Relaxed crystal structures

Nb5W (Cmmm), relaxed in r2SCAN:
{"group": "Cmmm", "cell": {"a": 4.621, "b": 13.951, "c": 3.269}, "sites": [["Nb", "2a", 0, 0, 0], ["Nb", "4i", 0, 0.3374, 0], ["Nb", "4j", 0, 0.1664, 0.5], ["W", "2c", 0.5, 0, 0.5]]}

TaWCo6 (P-6m2), relaxed in r2SCAN:
{"group": "P-6m2", "cell": {"a": 5.099, "c": 4.169}, "sites": [["Ta", "1a", 0, 0, 0], ["W", "1d", "1/3", "2/3", 0.5], ["Co", "3j", 0.5039, 0.4961, 0], ["Co", "3k", 0.8262, 0.1738, 0.5]]}

WAlSi (P3212), relaxed in r2SCAN:
{"group": "P3_212", "cell": {"a": 4.727, "c": 6.584}, "sites": [["W", "3a", 0.1601, 0.8399, "2/3"], ["Al", "3a", 0.5, 0.5, "2/3"], ["Si", "3a", 0.8254, 0.1746, "2/3"]]}

WAlSi (Fdd2), relaxed in r2SCAN:
{"group": "Fdd2", "cell": {"a": 4.732, "b": 8.735, "c": 8.228}, "sites": [["W", "8a", 0, 0, 0], ["Al", "8a", 0, 0, 0.3406], ["Si", "8a", 0, 0, 0.6624]]}
